Relaxed crystal structures

Mg2Mo3O8 (P63mc), relaxed in r2SCAN+U+rVV10:
{"group": "P6_3mc", "cell": {"a": 5.753, "c": 9.867}, "sites": [["Mg", "2b", "1/3", "2/3", 0], ["Mg", "2b", "1/3", "2/3", 0.4348], ["Mo", "6c", 0.1457, 0.8543, 0.6965], ["O", "2a", 0, 0, 0.0524], ["O", "2b", "1/3", "2/3", 0.8022], ["O", "6c", 0.1678, 0.8322, 0.3135], ["O", "6c", 0.4874, 0.5126, 0.5799]]}

MoSiO5 (P4/n), relaxed in r2SCAN+U+rVV10:
{"group": "P4/n", "origin": 2, "cell": {"a": 6.426, "c": 4.032}, "sites": [["Mo", "2c", 0.25, 0.25, 0.3518], ["Si", "2b", 0.25, 0.75, 0.5], ["O", "2c", 0.25, 0.25, 0.7733], ["O", "8g", 0.2813, 0.5408, 0.2793]]}

MoSiO5 (P2/c), relaxed in r2SCAN+U+rVV10:
{"group": "P2/c", "cell": {"a": 8.966, "b": 4.118, "c": 8.97, "beta": 90}, "sites": [["Mo", "2e", 0, 0.3605, 0.25], ["Mo", "2f", 0.5, 0.8058, 0.25], ["Si", "4g", 0.2532, 0.4993, 0.4997], ["O", "2e", 0, 0.7716, 0.25], ["O", "2f", 0.5, 0.2195, 0.25], ["O", "4g", 0.1286, 0.2809, 0.4143], ["O", "4g", 0.166, 0.2828, 0.1227], ["O", "4g", 0.6257, 0.2752, 0.9148], ["O", "4g", 0.6634, 0.2761, 0.623]]}

Li2MoO4 (Pnma), relaxed in r2SCAN+U+rVV10:
{"group": "Pnma", "cell": {"a": 10.46, "b": 6.124, "c": 4.987}, "sites": [["Li", "4a", 0, 0, 0], ["Li", "4c", 0.2766, 0.25, 0.9841], ["Mo", "4c", 0.098, 0.25, 0.4322], ["O", "4c", 0.0892, 0.25, 0.7897], ["O", "4c", 0.4432, 0.25, 0.2128], ["O", "8d", 0.1707, 0.0189, 0.2871]]}

GeMoO5 (P2/c), relaxed in r2SCAN+U+rVV10:
{"group": "P2/c", "cell": {"a": 9.125, "b": 4.078, "c": 9.123, "beta": 90}, "sites": [["Mo", "2e", 0, 0.3486, 0.25], ["Mo", "2f", 0.5, 0.8187, 0.25], ["Ge", "4g", 0.2538, 0.4987, 0.4992], ["O", "2e", 0, 0.7649, 0.25], ["O", "2f", 0.5, 0.2381, 0.25], ["O", "4g", 0.1134, 0.2647, 0.4212], ["O", "4g", 0.1729, 0.2685, 0.1378], ["O", "4g", 0.6091, 0.2586, 0.9231], ["O", "4g", 0.6716, 0.2597, 0.6397]]}

GeWO5 (P2/c), relaxed in r2SCAN+U+rVV10:
{"group": "P2/c", "cell": {"a": 9.215, "b": 3.948, "c": 9.214, "beta": 90}, "sites": [["W", "2e", 0, 0.3234, 0.25], ["W", "2f", 0.5, 0.8055, 0.25], ["Ge", "4g", 0.2529, 0.4993, 0.4995], ["O", "2e", 0, 0.7671, 0.25], ["O", "2f", 0.5, 0.2496, 0.25], ["O", "4g", 0.1145, 0.261, 0.4201], ["O", "4g", 0.1712, 0.2632, 0.1364], ["O", "4g", 0.6111, 0.2568, 0.9213], ["O", "4g", 0.6703, 0.2571, 0.6379]]}

MoSiO5 (Pnma), relaxed in r2SCAN+U+rVV10:
{"group": "Pnma", "cell": {"a": 7.709, "b": 6.382, "c": 7.261}, "sites": [["Mo", "4c", 0.1664, 0.25, 0.2399], ["Si", "4c", 0.8826, 0.25, 0.8746], ["O", "4c", 0.7109, 0.25, 0.0071], ["O", "4c", 0.0538, 0.25, 1.0037], ["O", "8d", 0.877, 0.0426, 0.7479], ["O", "4c", 0.3753, 0.25, 0.1661]]}

MoSiO5 (P212121), relaxed in r2SCAN+U+rVV10:
{"group": "P2_12_12_1", "cell": {"a": 11.197, "b": 5.246, "c": 6.553}, "sites": [["Mo", "4a", 0.0629, 0.2905, 0.4181], ["Si", "4a", 0.1559, 0.7939, 0.7194], ["O", "4a", 0.0108, 0.9643, 0.2805], ["O", "4a", 0.1381, 0.0698, 0.6208], ["O", "4a", 0.1109, 0.5778, 0.5569], ["O", "4a", 0.2052, 0.2663, 0.2661], ["O", "4a", 0.9204, 0.2647, 0.5728]]}

GeMoO5 (P4/n), relaxed in r2SCAN+U+rVV10:
{"group": "P4/n", "origin": 2, "cell": {"a": 6.335, "c": 4.188}, "sites": [["Mo", "2c", 0.25, 0.25, 0.1787], ["Ge", "2b", 0.25, 0.75, 0.5], ["O", "2c", 0.25, 0.25, 0.7718], ["O", "8g", 0.3179, 0.5351, 0.2626]]}

Li2Mo2O7 (P-1), relaxed in r2SCAN+U+rVV10:
{"group": "P-1", "cell": {"a": 4.967, "b": 6.598, "c": 7.934, "alpha": 92.36, "beta": 92.39, "gamma": 106.07}, "sites": [["Li", "2i", 0.0928, 0.1784, 0.6253], ["Li", "2i", 0.3584, 0.6654, 0.4466], ["Mo", "2i", 0.6758, 0.8423, 0.0503], ["Mo", "2i", 0.9886, 0.7173, 0.7158], ["O", "2i", 0.5305, 0.7409, 0.2322], ["O", "2i", 0.7872, 0.6405, 0.9436], ["O", "2i", 0.9701, 0.0097, 0.8366], ["O", "2i", 0.3617, 0.8494, 0.9095], ["O", "2i", 0.1965, 0.8742, 0.5654], ["O", "2i", 0.6665, 0.668, 0.6027], ["O", "2i", 0.0576, 0.473, 0.6893]]}

Li2Mo2O7 (P-1), relaxed in r2SCAN+U+rVV10:
{"group": "P-1", "cell": {"a": 5.015, "b": 7.094, "c": 8.171, "alpha": 68.97, "beta": 77.81, "gamma": 85.05}, "sites": [["Li", "2i", 0.1378, 0.4962, 0.2782], ["Li", "2i", 0.3045, 0.2362, 0.9035], ["Mo", "2i", 0.1801, 0.9439, 0.3349], ["Mo", "2i", 0.3046, 0.7394, 0.8241], ["O", "2i", 0.0456, 0.1066, 0.1286], ["O", "2i", 0.0595, 0.7089, 0.3752], ["O", "2i", 0.1756, 0.52, 0.8213], ["O", "2i", 0.1825, 0.9147, 0.5748], ["O", "2i", 0.3543, 0.2542, 0.2981], ["O", "2i", 0.3555, 0.6845, 0.0419], ["O", "2i", 0.4706, 0.0652, 0.7661]]}

Li2Mo2O7 (C2/c), relaxed in r2SCAN+U+rVV10:
{"group": "C2/c", "cell": {"a": 7.572, "b": 8.033, "c": 10.311, "beta": 109.38}, "sites": [["Li", "8f", 0.3297, 0.0797, 0.5196], ["Mo", "8f", 0.2535, 0.7523, 0.2909], ["O", "4e", 0, 0.8076, 0.25], ["O", "8f", 0.208, 0.93, 0.6148], ["O", "8f", 0.3921, 0.9091, 0.3914], ["O", "8f", 0.1938, 0.7795, 0.8596]]}
